Relaxed structures: I4/mmm In(110) on P21/c HfO2(10-1)

6 cells of In(110) on 2 of HfO2(10-1), with [1-11] along [101]; the film is strained by +3.8% and +0.8% in the plane and −3.7% along its normal. The learned potential PET-MAD placed the film on the substrate, for up to three pairs of terminations. DFT then relaxed up to 6 Å on each side of the interface, with the rest of the substrate held and the rest of the film rigid, and the same atoms of each slab alone.

The interface (Hf40In30O80), relaxed in r2SCAN+rVV10:
150
Lattice="0 6.7011 0 -10.3409 0 0 0 0 44.8" pbc="T T F"
O -5.58 5.865 7.051
O -0.41 5.865 7.051
Hf -5.343 0.942 7.987
Hf -0.172 0.942 7.987
O -6.394 2.889 7.958
O -1.224 2.889 7.958
O -9.11 2.549 8.171
O -3.94 2.549 8.171
Hf -10.25 4.399 8.366
Hf -5.08 4.399 8.366
O -9.373 6.367 9.01
O -4.202 6.367 9.01
O -6.844 0.722 9.217
O -1.673 0.722 9.217
Hf -7.598 2.687 9.657
Hf -2.427 2.687 9.657
O -6.49 4.677 9.861
O -1.319 4.677 9.861
O -9.009 4.205 10.198
O -3.838 4.205 10.198
Hf -7.963 6.146 10.411
Hf -2.792 6.146 10.411
O -8.628 1.393 10.938
O -3.457 1.393 10.938
O -6.049 2.514 11.131
O -0.878 2.514 11.131
Hf -5.387 4.398 11.775
Hf -0.217 4.398 11.775
O -6.411 6.389 11.927
O -1.241 6.389 11.927
O -9.086 5.922 12.196
O -3.916 5.922 12.196
Hf -10.132 1.22 12.303
Hf -4.962 1.22 12.303
O -9.493 3.136 12.967
O -4.323 3.136 12.967
O -6.908 4.235 13.13
O -1.737 4.235 13.13
Hf -7.542 6.173 13.764
Hf -2.371 6.173 13.764
O -6.504 1.446 13.904
O -1.334 1.446 13.904
O -9.007 0.967 14.167
O -3.837 0.967 14.167
Hf -7.97 2.941 14.307
Hf -2.799 2.941 14.307
O -8.604 4.879 14.941
O -3.433 4.879 14.941
O -6.018 5.977 15.104
O -0.848 5.977 15.104
Hf -5.385 1.214 15.739
Hf -0.214 1.214 15.739
O -6.422 3.188 15.879
O -1.252 3.188 15.879
O -9.089 2.709 16.141
O -3.919 2.709 16.141
Hf -10.127 4.683 16.282
Hf -4.956 4.683 16.282
O -9.493 6.621 16.916
O -4.323 6.621 16.916
O -6.908 1.018 17.079
O -1.737 1.018 17.079
Hf -7.542 2.956 17.713
Hf -2.371 2.956 17.713
O -6.504 4.93 17.853
O -1.334 4.93 17.853
O -9.007 4.452 18.116
O -3.837 4.452 18.116
Hf -7.97 6.426 18.256
Hf -2.799 6.426 18.256
O -8.604 1.662 18.89
O -3.433 1.662 18.89
O -6.018 2.761 19.053
O -0.848 2.761 19.053
Hf -5.385 4.698 19.688
Hf -0.214 4.698 19.688
O -6.422 6.673 19.828
O -1.252 6.673 19.828
O -9.089 6.194 20.09
O -3.919 6.194 20.09
Hf -10.127 1.467 20.23
Hf -4.956 1.467 20.23
O -9.493 3.404 20.865
O -4.323 3.404 20.865
O -6.908 4.503 21.028
O -1.737 4.503 21.028
Hf -7.548 6.431 21.683
Hf -2.375 6.432 21.684
O -6.504 1.713 21.803
O -1.335 1.713 21.799
O -9.003 1.242 22.069
O -3.833 1.242 22.071
Hf -7.969 3.226 22.2
Hf -2.796 3.225 22.196
O -8.621 5.134 22.841
O -3.448 5.134 22.849
O -6.037 6.261 23.048
O -0.869 6.269 23.049
Hf -5.382 1.479 23.632
Hf -0.206 1.48 23.631
O -6.398 3.428 23.78
O -1.227 3.418 23.765
O -9.05 2.957 24.089
O -3.882 2.965 24.094
Hf -10.147 4.96 24.279
Hf -4.98 4.966 24.275
O -9.421 0.221 24.802
O -4.25 0.226 24.804
O -6.787 1.289 25.081
O -1.58 1.317 25.125
Hf -7.614 3.268 25.579
Hf -2.442 3.288 25.561
O -6.517 5.134 25.747
O -1.372 5.135 25.682
O -8.967 4.737 25.963
O -3.817 4.74 25.99
Hf -7.95 6.649 26.107
Hf -2.746 6.651 26.094
O -8.322 1.914 26.931
O -3.179 1.923 26.93
In -5.147 2.119 28.12
In -5.321 5.497 28.207
In -1.697 2.606 28.823
In -8.932 2.512 28.944
In -8.566 5.784 29.041
In -1.924 5.846 28.951
In -3.808 1.021 30.868
In -6.846 4.247 30.881
In -3.731 4.257 30.857
In -7.025 1.022 30.981
In -0.321 0.964 31.071
In -0.232 4.506 31.153
In -9.014 2.867 33.281
In -5.567 2.867 33.281
In -2.12 2.867 33.281
In -9.014 6.217 33.281
In -5.567 6.217 33.281
In -2.12 6.217 33.281
In -7.29 1.186 35.529
In -3.843 1.186 35.529
In -0.396 1.186 35.529
In -7.29 4.537 35.529
In -3.843 4.537 35.529
In -0.396 4.537 35.529
In -9.013 2.865 37.778
In -5.566 2.865 37.778
In -2.119 2.865 37.778
In -9.013 6.216 37.778
In -5.566 6.216 37.778
In -2.119 6.216 37.778

The strained slab of I4/mmm In(110) alone (In30), relaxed in r2SCAN+rVV10:
30
Lattice="0 6.7011 0 -10.3409 0 0 0 0 22.4" pbc="T T F"
In -8.797 2.57 6.697
In -5.308 2.557 6.704
In -1.866 2.577 6.702
In -8.747 5.922 6.689
In -5.323 5.917 6.718
In -1.893 5.928 6.69
In -7.058 0.914 8.966
In -3.592 0.915 8.974
In -0.153 0.909 8.958
In -7.057 4.248 8.959
In -3.6 4.264 8.97
In -0.158 4.28 8.963
In -8.781 2.66 11.214
In -5.334 2.66 11.214
In -1.887 2.66 11.214
In -8.781 6.011 11.214
In -5.334 6.011 11.214
In -1.887 6.011 11.214
In -7.056 0.98 13.462
In -3.609 0.98 13.462
In -0.162 0.98 13.462
In -7.056 4.33 13.462
In -3.609 4.33 13.462
In -0.162 4.33 13.462
In -8.779 2.659 15.711
In -5.332 2.659 15.711
In -1.885 2.659 15.711
In -8.779 6.01 15.711
In -5.332 6.01 15.711
In -1.885 6.01 15.711
